Relaxed structures from a DFT study of a vacancy of P in InP (F-43m)

They can include metastable forms and reference structures, such as a clean host or a free molecule. Learned potentials proposed many of the starting structures, and made any amorphous part.

A periodic cell (In108P107, net moment 1 μB), relaxed in HSE06:
215
Lattice="0 0 17.7201 0 17.7203 0 -17.7203 0 0" pbc="T T T"
In -14.777 2.935 0.001
In -11.827 5.911 0.001
In -5.891 5.896 0
In -0.006 5.901 0.007
In -14.782 8.871 0.001
In -8.848 8.855 0
In -2.947 8.866 0.006
In -5.898 11.83 -0.001
In -8.865 14.768 0.001
In -11.809 17.718 0.002
In -2.977 14.999 0.216
In -17.707 17.483 0.238
P -16.238 1.45 1.504
P -10.337 1.482 1.477
P -4.447 1.463 1.451
P -13.3 4.422 1.479
P -7.379 4.427 1.474
P -1.477 4.414 1.476
P -16.249 7.384 1.477
P -10.337 7.383 1.476
P -4.424 7.384 1.476
P -13.295 10.34 1.475
P -7.375 10.344 1.478
P -1.476 10.352 1.476
P -16.226 13.304 1.453
P -10.336 13.285 1.477
P -4.436 13.315 1.499
P -13.283 16.243 1.477
P -7.391 16.244 1.476
In -17.684 14.997 2.723
In -2.977 17.503 2.717
In -2.948 5.901 2.946
In -0.005 8.867 2.947
In -14.725 0.019 2.977
In -8.865 -0.001 2.952
In -5.905 2.944 2.954
In -0.02 2.917 2.957
In -11.802 2.965 2.956
In -14.783 5.896 2.953
In -8.848 5.914 2.953
In -11.824 8.854 2.953
In -5.89 8.873 2.953
In -14.769 11.824 2.954
In -8.87 11.802 2.955
In -2.93 11.854 2.955
In -5.946 14.748 2.972
In -11.809 14.767 2.953
P -1.531 1.342 4.294
P -1.417 13.428 4.292
P -13.262 1.495 4.448
P -7.387 1.476 4.429
P -16.262 4.41 4.425
P -10.327 4.442 4.434
P -4.423 4.419 4.42
P -13.306 7.378 4.43
P -7.367 7.39 4.429
P -1.477 7.384 4.425
P -16.249 10.348 4.421
P -10.345 10.326 4.433
P -4.409 10.359 4.422
P -13.285 13.291 4.43
P -7.409 13.274 4.446
P -10.336 16.244 4.435
P -4.435 16.221 4.403
P -16.226 16.267 4.416
In -2.948 2.879 5.832
In -0.005 11.889 5.831
In -11.802 0.002 5.919
In -5.897 0.001 5.889
In -0.018 0.002 5.869
In -14.772 2.955 5.908
In -8.856 2.957 5.911
In -11.819 5.91 5.908
In -5.892 5.904 5.905
In -0.009 5.896 5.901
In -14.781 8.864 5.906
In -8.854 8.858 5.907
In -2.944 8.873 5.9
In -11.816 11.81 5.911
In -5.9 11.814 5.907
In -14.769 14.766 5.897
In -8.87 14.765 5.918
In -2.93 14.766 5.866
P -1.492 4.388 7.341
P -1.46 10.379 7.341
P -16.262 1.471 7.363
P -10.328 1.48 7.395
P -4.423 1.466 7.371
P -13.296 4.433 7.386
P -7.373 4.433 7.385
P -16.256 7.38 7.38
P -10.336 7.384 7.384
P -4.416 7.387 7.379
P -13.299 10.335 7.385
P -7.376 10.336 7.385
P -16.249 13.3 7.373
P -10.345 13.287 7.394
P -4.409 13.298 7.36
P -13.294 16.246 7.38
P -7.375 16.243 7.376
P -1.476 16.244 7.367
In -14.783 -0.001 8.849
In -0.008 2.948 8.849
In -2.944 5.891 8.844
In -0.01 8.877 8.844
In -2.944 11.82 8.847
In -5.89 14.768 8.847
In -8.847 0 8.865
In -11.819 2.954 8.864
In -5.892 2.952 8.855
In -14.777 5.908 8.862
In -8.857 5.907 8.86
In -11.816 8.86 8.86
In -5.897 8.859 8.861
In -14.781 11.815 8.857
In -8.854 11.813 8.862
In -11.824 14.768 8.867
In -0.005 14.773 8.854
In -2.947 17.714 8.854
P -13.307 1.476 10.333
P -7.367 1.476 10.341
P -1.477 1.472 10.337
P -16.257 4.425 10.335
P -10.337 4.431 10.337
P -4.417 4.426 10.339
P -13.296 7.383 10.337
P -7.378 7.384 10.336
P -1.476 7.383 10.337
P -16.256 10.341 10.34
P -10.336 10.336 10.336
P -4.416 10.342 10.333
P -13.306 13.291 10.342
P -7.367 13.292 10.33
P -1.477 13.295 10.336
P -16.249 16.243 10.337
P -10.337 16.244 10.337
P -4.424 16.244 10.336
In -11.827 -0.001 11.809
In -5.891 0 11.824
In -2.945 2.948 11.825
In -14.782 2.95 11.819
In -8.855 2.954 11.81
In -11.817 5.906 11.814
In -5.897 5.909 11.811
In -0.01 5.89 11.83
In -14.777 8.858 11.812
In -8.857 8.86 11.813
In -2.944 8.876 11.828
In -11.819 11.813 11.81
In -5.892 11.816 11.816
In -0.009 11.819 11.824
In -14.783 14.767 11.824
In -8.848 14.768 11.806
In -2.948 14.774 11.819
In -0.006 17.713 11.819
P -16.252 1.465 13.303
P -10.347 1.48 13.279
P -4.411 1.471 13.31
P -13.301 4.431 13.289
P -7.378 4.433 13.287
P -1.46 4.387 13.333
P -16.257 7.385 13.295
P -10.337 7.383 13.289
P -4.417 7.381 13.294
P -13.296 10.334 13.288
P -7.374 10.336 13.288
P -1.492 10.378 13.331
P -16.262 13.296 13.31
P -10.327 13.287 13.278
P -4.423 13.3 13.301
P -13.3 16.241 13.298
P -7.378 16.246 13.293
P -1.477 16.244 13.306
In -14.778 -0.001 14.786
In -8.872 0.002 14.754
In -2.934 0.003 14.804
In -0.007 2.877 14.843
In -11.819 2.956 14.764
In -5.902 2.955 14.765
In -14.782 5.902 14.769
In -8.856 5.91 14.766
In -2.944 5.896 14.771
In -11.819 8.856 14.766
In -5.893 8.864 14.768
In -0.008 8.871 14.772
In -14.771 11.812 14.766
In -8.856 11.81 14.763
In -2.948 11.887 14.84
In -11.802 14.765 14.755
In -5.904 14.767 14.776
In -0.02 14.764 14.803
P -13.288 1.474 16.246
P -7.411 1.495 16.225
P -10.347 4.441 16.24
P -4.411 4.411 16.248
P -13.307 7.387 16.244
P -7.368 7.379 16.244
P -1.476 7.384 16.248
P -10.328 10.326 16.24
P -16.262 10.357 16.249
P -13.262 13.272 16.225
P -7.387 13.292 16.244
P -10.337 16.244 16.238
P -16.252 4.417 16.255
P -4.423 10.348 16.253
P -16.238 16.216 16.271
P -4.447 16.269 16.258
P -1.421 1.338 16.382
P -1.531 13.424 16.377
In -5.948 0.022 17.698
In -2.934 2.916 17.716
In -8.872 2.966 17.718
In -11.803 11.801 17.718
In -0.018 11.85 17.718
In -14.726 14.744 17.701

A periodic cell (In108P107, charge +2, net moment 1 μB), relaxed in HSE06:
215
Lattice="0 0 17.7201 0 17.7203 0 -17.7203 0 0" pbc="T T T"
In -5.947 -0.001 0.001
In -2.952 2.994 0.001
In -0.008 11.774 0.003
In -14.727 14.775 0.002
P -4.445 1.492 1.444
P -16.226 13.272 1.445
P -16.236 1.485 1.505
P -10.337 1.481 1.476
P -13.288 4.432 1.482
P -7.388 4.435 1.47
P -1.477 4.449 1.476
P -16.24 7.383 1.476
P -10.337 7.383 1.476
P -4.434 7.384 1.476
P -13.284 10.33 1.47
P -7.386 10.335 1.482
P -1.476 10.315 1.477
P -10.336 13.287 1.476
P -4.438 13.283 1.505
P -13.269 16.243 1.477
P -7.402 16.244 1.476
In -0.004 2.992 2.949
In -2.951 11.774 2.946
In -5.945 14.771 2.949
In -14.727 17.718 2.946
In -8.872 0.006 2.958
In -11.809 2.957 2.955
In -5.929 2.975 2.965
In -14.763 5.911 2.955
In -8.863 5.91 2.956
In -2.96 5.919 2.958
In -17.713 8.846 2.96
In -11.809 8.856 2.957
In -5.91 8.856 2.955
In -14.74 11.786 2.966
In -8.864 11.81 2.955
In -11.799 14.76 2.96
In -3.11 0.156 3.099
In -17.52 14.567 3.154
P -13.288 1.48 4.433
P -7.385 1.476 4.429
P -1.449 1.485 4.437
P -16.241 4.433 4.433
P -10.337 4.431 4.431
P -4.429 4.432 4.429
P -13.289 7.383 4.431
P -7.384 7.383 4.431
P -1.477 7.383 4.434
P -16.243 10.334 4.43
P -10.337 10.336 4.431
P -4.433 10.334 4.433
P -13.287 13.29 4.43
P -7.387 13.287 4.433
P -1.509 13.272 4.448
P -10.336 16.244 4.434
P -4.438 16.216 4.437
P -16.226 16.276 4.448
In -11.808 0.002 5.909
In -5.925 0.012 5.924
In -14.764 2.957 5.909
In -8.863 2.958 5.911
In -2.965 2.972 5.924
In -17.718 5.911 5.91
In -11.812 5.907 5.91
In -5.912 5.91 5.911
In -14.761 8.856 5.913
In -8.861 8.859 5.91
In -2.956 8.855 5.909
In -17.707 11.787 5.934
In -11.809 11.807 5.913
In -5.91 11.811 5.909
In -14.74 14.754 5.934
In -8.865 14.765 5.91
In -2.951 14.775 5.947
In -0.008 17.718 5.947
P -16.241 1.48 7.386
P -10.337 1.478 7.384
P -4.429 1.476 7.384
P -13.29 4.43 7.383
P -7.384 4.431 7.383
P -1.471 4.432 7.385
P -16.242 7.383 7.384
P -10.337 7.384 7.384
P -4.431 7.383 7.384
P -13.289 10.336 7.384
P -7.383 10.337 7.383
P -1.484 10.331 7.39
P -16.243 13.29 7.386
P -10.337 13.289 7.384
P -4.433 13.287 7.386
P -7.386 16.239 7.385
P -1.476 16.243 7.405
P -13.284 16.251 7.39
In -14.764 0.002 8.865
In -8.863 0.003 8.862
In -2.961 0.007 8.873
In -17.718 2.957 8.864
In -11.813 2.956 8.861
In -5.912 2.959 8.862
In -14.764 5.907 8.861
In -8.862 5.908 8.861
In -2.956 5.909 8.862
In -17.716 8.856 8.864
In -11.812 8.858 8.862
In -5.91 8.859 8.861
In -14.761 11.807 8.865
In -8.861 11.81 8.861
In -2.956 11.811 8.865
In -17.713 14.76 8.874
In -11.809 14.763 8.864
In -5.91 14.765 8.864
P -13.29 1.478 10.337
P -7.385 1.479 10.335
P -1.477 1.481 10.337
P -16.243 4.431 10.337
P -10.338 4.431 10.336
P -4.432 4.432 10.335
P -13.29 7.384 10.337
P -7.384 7.384 10.336
P -1.477 7.383 10.337
P -16.242 10.336 10.337
P -10.337 10.337 10.337
P -4.431 10.337 10.337
P -13.289 13.289 10.337
P -7.384 13.289 10.337
P -1.477 13.287 10.337
P -16.24 16.244 10.337
P -10.337 16.244 10.337
P -4.434 16.244 10.337
In -17.715 0.006 11.801
In -11.812 0.003 11.811
In -5.912 0.003 11.807
In -14.763 2.958 11.81
In -8.862 2.957 11.811
In -2.956 2.958 11.807
In -17.717 5.91 11.81
In -11.812 5.908 11.812
In -5.91 5.909 11.811
In -14.764 8.859 11.813
In -8.862 8.859 11.812
In -2.956 8.859 11.811
In -17.718 11.81 11.809
In -11.812 11.81 11.813
In -5.912 11.809 11.81
In -14.763 14.765 11.809
In -8.863 14.764 11.81
In -2.96 14.762 11.801
P -16.245 1.476 13.289
P -10.339 1.479 13.288
P -4.435 1.482 13.284
P -13.29 4.431 13.289
P -7.385 4.432 13.288
P -1.483 4.435 13.285
P -16.243 7.383 13.289
P -10.338 7.384 13.289
P -4.432 7.385 13.288
P -13.29 10.337 13.29
P -7.384 10.337 13.289
P -1.471 10.335 13.288
P -16.241 13.287 13.287
P -10.337 13.289 13.289
P -4.429 13.292 13.289
P -13.288 16.239 13.288
P -1.477 16.244 13.271
P -7.388 16.25 13.285
In -14.749 0.012 14.748
In -2.952 -0.001 14.726
In -17.709 2.975 14.745
In -2.965 11.796 14.748
In -5.929 14.756 14.745
In -0.004 14.771 14.728
In -8.866 0.003 14.762
In -11.812 2.959 14.761
In -5.912 2.958 14.762
In -14.762 5.91 14.762
In -8.862 5.909 14.763
In -2.956 5.913 14.762
In -17.718 8.856 14.763
In -11.813 8.859 14.764
In -5.912 8.858 14.761
In -14.764 11.811 14.763
In -8.863 11.809 14.762
In -11.809 14.765 14.763
P -13.29 1.476 16.244
P -7.389 1.482 16.238
P -1.509 1.492 16.228
P -16.245 4.432 16.244
P -10.339 4.432 16.241
P -4.435 4.436 16.238
P -13.29 7.383 16.242
P -7.385 7.385 16.241
P -1.477 7.384 16.239
P -16.241 10.334 16.24
P -10.337 10.336 16.242
P -4.429 10.336 16.244
P -13.288 13.287 16.24
P -7.385 13.292 16.244
P -1.448 13.283 16.235
P -16.236 16.215 16.235
P -10.337 16.244 16.239
P -4.445 16.276 16.228
In -17.574 0.157 17.564
In -3.11 14.621 17.564
In -11.8 0.007 17.713
In -14.749 2.972 17.708
In -8.866 2.958 17.717
In -17.715 5.919 17.714
In -11.812 5.909 17.717
In -5.912 5.913 17.717
In -2.961 8.847 17.713
In -14.764 8.855 17.718
In -8.863 8.859 17.717
In -11.808 11.811 17.718
In -5.925 11.796 17.708
In -8.872 14.762 17.714

A periodic cell (In108P107, charge +3), relaxed in HSE06:
215
Lattice="0 0 17.7201 0 17.7203 0 -17.7203 0 0" pbc="T T T"
In -14.716 2.902 0.013
In -8.868 2.947 0.006
In -11.792 5.893 0.013
In -8.881 8.873 0.013
In -11.804 11.819 0.006
In -5.957 11.864 0.012
In -14.761 14.775 0.006
In -8.869 14.776 0.008
In -2.966 14.788 0.013
In -17.707 17.699 0.013
In -11.804 17.711 0.009
In -5.912 17.711 0.006
In -17.376 5.563 0.344
In -3.297 9.204 0.343
P -16.241 1.473 1.48
P -10.337 1.474 1.481
P -4.434 1.472 1.481
P -13.286 4.427 1.48
P -7.387 4.425 1.481
P -1.514 4.395 1.511
P -4.463 7.344 1.511
P -16.209 7.421 1.512
P -10.336 7.383 1.484
P -13.286 10.341 1.482
P -7.386 10.339 1.479
P -1.437 10.37 1.511
P -16.239 13.294 1.481
P -10.336 13.292 1.481
P -4.432 13.293 1.479
P -13.287 16.243 1.481
P -7.385 16.243 1.481
P -1.476 16.243 1.484
In -17.707 2.902 3.004
In -11.807 2.943 2.963
In -5.911 2.949 2.958
In -14.716 5.893 3.004
In -8.868 5.901 2.959
In -2.943 5.916 3.016
In -0.009 8.85 3.016
In -11.804 8.865 2.959
In -5.956 8.872 3.003
In -14.762 11.818 2.958
In -8.865 11.822 2.963
In -2.965 11.863 3.003
In -17.714 14.775 2.959
In -11.811 14.768 2.96
In -5.916 14.772 2.963
In -14.757 17.714 2.963
In -8.861 17.718 2.96
In -2.958 17.711 2.959
P -13.287 1.474 4.433
P -7.383 1.477 4.43
P -1.488 1.459 4.448
P -16.241 4.427 4.434
P -10.337 4.425 4.433
P -4.434 4.425 4.434
P -13.272 7.395 4.448
P -7.4 7.37 4.447
P -16.239 10.341 4.434
P -10.336 10.34 4.432
P -4.432 10.339 4.433
P -13.29 13.29 4.43
P -7.386 13.292 4.432
P -1.464 13.307 4.447
P -16.239 16.243 4.433
P -10.336 16.243 4.432
P -4.434 16.243 4.432
P -1.476 7.383 4.468
In -14.757 2.943 5.913
In -8.861 2.947 5.909
In -2.958 2.947 5.916
In -17.707 5.893 5.928
In -11.804 5.898 5.916
In -5.912 5.901 5.916
In -14.761 8.865 5.916
In -8.869 8.867 5.916
In -2.966 8.873 5.927
In -17.714 11.819 5.916
In -11.812 11.819 5.908
In -5.916 11.823 5.912
In -14.76 14.768 5.909
In -8.863 14.77 5.91
In -2.96 14.776 5.916
In -17.712 17.711 5.916
In -11.81 17.717 5.91
In -5.912 17.719 5.908
P -16.239 1.474 7.384
P -10.336 1.475 7.384
P -4.434 1.474 7.384
P -13.287 4.425 7.384
P -7.385 4.426 7.384
P -1.476 4.422 7.384
P -16.236 7.383 7.384
P -10.337 7.383 7.383
P -4.437 7.383 7.383
P -13.288 10.34 7.384
P -7.386 10.341 7.382
P -1.477 10.344 7.383
P -16.239 13.292 7.384
P -10.337 13.292 7.383
P -4.434 13.293 7.382
P -13.288 16.243 7.384
P -7.385 16.244 7.383
P -1.476 16.243 7.383
In -2.966 5.894 8.839
In -17.708 8.873 8.839
In -17.714 2.947 8.852
In -11.811 2.947 8.859
In -5.916 2.944 8.855
In -14.761 5.901 8.852
In -8.869 5.899 8.851
In -11.805 8.867 8.851
In -5.913 8.866 8.85
In -14.758 11.822 8.855
In -8.862 11.82 8.858
In -2.959 11.82 8.85
In -17.712 14.776 8.851
In -11.81 14.77 8.857
In -5.913 14.769 8.858
In -14.76 17.718 8.859
In -8.863 17.717 8.857
In -2.96 17.711 8.851
P -13.29 1.476 10.337
P -7.386 1.475 10.335
P -1.464 1.459 10.32
P -16.239 4.425 10.333
P -10.336 4.426 10.335
P -4.432 4.428 10.334
P -13.273 7.37 10.32
P -7.401 7.397 10.319
P -1.477 7.384 10.3
P -16.242 10.339 10.334
P -10.338 10.341 10.334
P -4.435 10.342 10.332
P -13.288 13.292 10.335
P -7.384 13.291 10.336
P -1.49 13.308 10.319
P -16.239 16.243 10.335
P -10.337 16.244 10.335
P -4.434 16.245 10.334
In -14.762 2.949 11.809
In -8.865 2.944 11.804
In -2.965 2.904 11.764
In -11.804 5.901 11.808
In -5.957 5.895 11.763
In -0.01 5.917 11.752
In -14.717 8.872 11.764
In -8.87 8.866 11.807
In -2.944 8.851 11.751
In -11.809 11.823 11.804
In -5.912 11.819 11.808
In -17.708 11.864 11.763
In -14.758 14.772 11.804
In -8.862 14.769 11.807
In -2.959 14.776 11.807
In -17.714 17.711 11.808
In -11.812 17.718 11.808
In -5.916 17.715 11.804
P -16.239 1.472 13.286
P -10.336 1.474 13.286
P -4.432 1.474 13.288
P -13.286 4.425 13.286
P -7.386 4.428 13.288
P -1.437 4.396 13.257
P -16.21 7.344 13.257
P -10.337 7.383 13.283
P -4.464 7.423 13.256
P -13.287 10.339 13.288
P -7.388 10.342 13.285
P -1.516 10.371 13.256
P -16.242 13.293 13.288
P -10.338 13.293 13.286
P -4.435 13.295 13.285
P -13.288 16.243 13.286
P -7.386 16.245 13.286
P -1.477 16.243 13.283
In -3.297 5.564 14.423
In -17.378 9.204 14.423
In -11.804 2.947 14.762
In -5.956 2.903 14.755
In -0.009 2.891 14.777
In -14.705 5.916 14.777
In -8.881 5.894 14.754
In -11.793 8.873 14.754
In -5.97 8.851 14.776
In -8.87 11.82 14.761
In -14.717 11.863 14.755
In -2.944 11.876 14.776
In -17.708 14.788 14.754
In -11.805 14.776 14.76
In -5.913 14.776 14.761
In -14.761 17.711 14.762
In -8.869 17.711 14.76
In -2.966 17.7 14.754
P -1.476 1.439 16.244
P -13.272 1.459 16.232
P -16.209 4.395 16.206
P -10.336 4.422 16.244
P -13.252 7.383 16.244
P -7.42 7.384 16.243
P -10.337 10.344 16.243
P -4.464 10.371 16.204
P -7.401 13.308 16.23
P -1.477 13.327 16.243
P -16.236 16.243 16.244
P -10.337 16.243 16.244
P -4.437 16.243 16.243
P -7.4 1.459 16.256
P -4.463 4.396 16.282
P -16.21 10.37 16.282
P -13.273 13.307 16.256
In -2.943 2.891 17.71
In -5.968 5.917 17.71
In -14.705 8.85 17.71
In -0.01 11.875 17.71

A periodic cell (In108P107, charge -1), relaxed in HSE06:
215
Lattice="0 0 17.7201 0 17.7203 0 -17.7203 0 0" pbc="T T T"
In -5.896 0.015 0.011
In -0.027 0.019 -0.001
In -8.865 2.964 0.004
In -2.983 3.035 0.002
In -11.817 5.908 0.001
In -14.763 8.858 0.002
In -5.875 11.731 0.002
In -17.716 11.802 0.005
In -8.832 14.748 -0.001
In -14.784 14.781 -0.001
In -2.963 14.752 0.011
In -11.797 17.705 -0.002
In -6.02 6.294 0.376
In -2.839 8.471 0.389
P -16.24 1.47 1.472
P -10.338 1.473 1.48
P -4.43 1.509 1.476
P -13.29 4.421 1.476
P -7.43 4.444 1.499
P -1.424 4.436 1.453
P -16.233 7.383 1.477
P -10.348 7.384 1.476
P -13.29 10.346 1.477
P -7.436 10.331 1.453
P -1.429 10.325 1.504
P -16.243 13.294 1.481
P -10.34 13.297 1.472
P -4.43 13.258 1.476
P -13.29 16.243 1.477
P -7.372 16.244 1.476
P -1.488 16.244 1.477
In -2.834 6.287 2.573
In -6.02 8.484 2.565
In -2.963 0.016 2.942
In -17.711 2.96 2.949
In -5.874 3.036 2.949
In -8.869 11.807 2.949
In -5.897 14.752 2.942
In -8.832 0.02 2.953
In -11.833 2.931 2.957
In -14.763 5.908 2.952
In -8.922 5.869 2.991
In -17.656 8.897 2.995
In -11.817 8.859 2.952
In -2.985 11.733 2.952
In -14.746 11.836 2.958
In -0.028 14.748 2.954
In -11.797 14.783 2.954
In -14.782 17.705 2.954
P -4.329 4.647 4.213
P -4.53 10.12 4.213
P -13.304 1.454 4.439
P -7.349 1.514 4.416
P -1.485 1.496 4.417
P -16.231 4.426 4.434
P -13.29 7.384 4.439
P -7.43 7.362 4.416
P -1.424 7.407 4.424
P -10.349 10.341 4.434
P -13.275 13.313 4.439
P -7.374 13.271 4.417
P -1.51 13.255 4.418
P -16.271 16.235 4.432
P -4.43 16.244 4.421
P -10.308 16.253 4.431
P -10.387 4.398 4.462
P -16.192 10.37 4.463
In -2.973 3.079 5.781
In -5.874 5.911 5.824
In -2.983 8.858 5.825
In -5.887 11.689 5.782
In -5.892 0.022 5.895
In -0.027 0.007 5.904
In -14.771 2.945 5.915
In -8.848 2.953 5.907
In -17.711 5.911 5.9
In -11.833 5.903 5.929
In -14.747 8.864 5.93
In -8.865 8.856 5.896
In -11.81 11.822 5.915
In -0.011 11.815 5.908
In -2.968 14.747 5.895
In -14.778 14.773 5.909
In -8.833 14.761 5.904
In -11.802 17.715 5.909
P -4.403 1.541 7.319
P -7.349 4.444 7.346
P -1.51 10.324 7.348
P -4.457 13.227 7.319
P -16.26 1.472 7.387
P -10.324 1.473 7.387
P -13.304 4.421 7.406
P -1.485 4.443 7.364
P -16.24 7.388 7.39
P -10.338 7.38 7.387
P -4.43 7.384 7.351
P -13.276 10.346 7.406
P -7.374 10.323 7.363
P -16.255 13.295 7.388
P -10.32 13.295 7.387
P -13.29 16.244 7.385
P -7.36 16.25 7.377
P -1.499 16.238 7.377
In -2.971 0.025 8.835
In -5.892 2.965 8.838
In -8.832 5.907 8.84
In -2.963 5.918 8.844
In -5.896 8.849 8.845
In -0.027 8.861 8.841
In -2.968 11.803 8.839
In -5.89 14.742 8.835
In -14.773 0 8.86
In -11.802 2.951 8.865
In -0.027 2.956 8.853
In -14.783 5.906 8.876
In -11.797 8.862 8.875
In -14.778 11.816 8.867
In -8.833 11.811 8.852
In -11.808 14.767 8.86
In -0.018 14.77 8.863
In -8.842 17.718 8.862
P -13.29 1.474 10.336
P -7.36 1.483 10.33
P -1.499 1.483 10.342
P -16.271 4.428 10.345
P -10.308 4.429 10.328
P -4.43 4.439 10.336
P -13.29 7.383 10.337
P -7.372 7.384 10.336
P -1.488 7.383 10.337
P -16.272 10.338 10.33
P -10.309 10.339 10.344
P -4.43 10.328 10.337
P -13.29 13.292 10.337
P -7.36 13.284 10.342
P -1.499 13.284 10.332
P -16.253 16.244 10.337
P -10.327 16.244 10.337
P -4.43 16.244 10.337
In -11.808 0 11.813
In -5.89 0.025 11.838
In -14.778 2.95 11.807
In -8.833 2.956 11.82
In -2.968 2.965 11.834
In -11.797 5.906 11.797
In -5.897 5.918 11.829
In -0.028 5.906 11.832
In -2.963 8.849 11.828
In -14.784 8.861 11.799
In -8.832 8.861 11.832
In -11.802 11.816 11.808
In -5.892 11.803 11.835
In -0.028 11.81 11.821
In -2.97 14.742 11.839
In -14.773 14.767 11.814
In -8.842 14.77 11.811
In -0.018 17.717 11.811
P -16.255 1.472 13.285
P -10.32 1.472 13.285
P -13.275 4.421 13.267
P -7.374 4.443 13.309
P -1.51 4.442 13.325
P -16.243 7.379 13.286
P -10.34 7.388 13.284
P -4.43 7.384 13.322
P -13.305 10.346 13.268
P -7.35 10.324 13.326
P -1.486 10.322 13.31
P -16.261 13.294 13.286
P -10.325 13.295 13.286
P -13.29 16.243 13.288
P -7.36 16.238 13.296
P -1.499 16.249 13.296
P -4.457 1.541 13.353
P -4.402 13.226 13.354
In -14.746 5.902 14.744
In -11.833 8.864 14.744
In -8.833 0.007 14.769
In -2.968 0.021 14.778
In -11.81 2.945 14.758
In -0.011 2.952 14.765
In -8.869 5.911 14.773
In -2.985 5.908 14.847
In -17.716 8.855 14.778
In -5.875 8.858 14.849
In -14.771 11.821 14.759
In -8.848 11.814 14.766
In -5.892 14.746 14.778
In -11.802 14.773 14.764
In -0.028 14.759 14.77
In -14.778 17.714 14.764
In -5.887 3.078 14.891
In -2.974 11.688 14.892
P -13.276 1.454 16.234
P -16.192 4.397 16.21
P -10.349 4.426 16.239
P -13.29 7.383 16.234
P -7.436 7.407 16.249
P -16.232 10.339 16.241
P -10.387 10.37 16.21
P -13.305 13.312 16.234
P -10.309 16.236 16.241
P -16.272 16.25 16.242
P -7.374 1.496 16.257
P -1.509 1.512 16.256
P -1.429 7.356 16.256
P -7.35 13.254 16.256
P -1.486 13.27 16.258
P -4.43 16.244 16.252
P -4.53 4.647 16.46
P -4.327 10.118 16.463
In -14.747 2.93 17.716
In -17.656 5.865 17.683
In -8.923 8.899 17.681
In -11.833 11.836 17.716
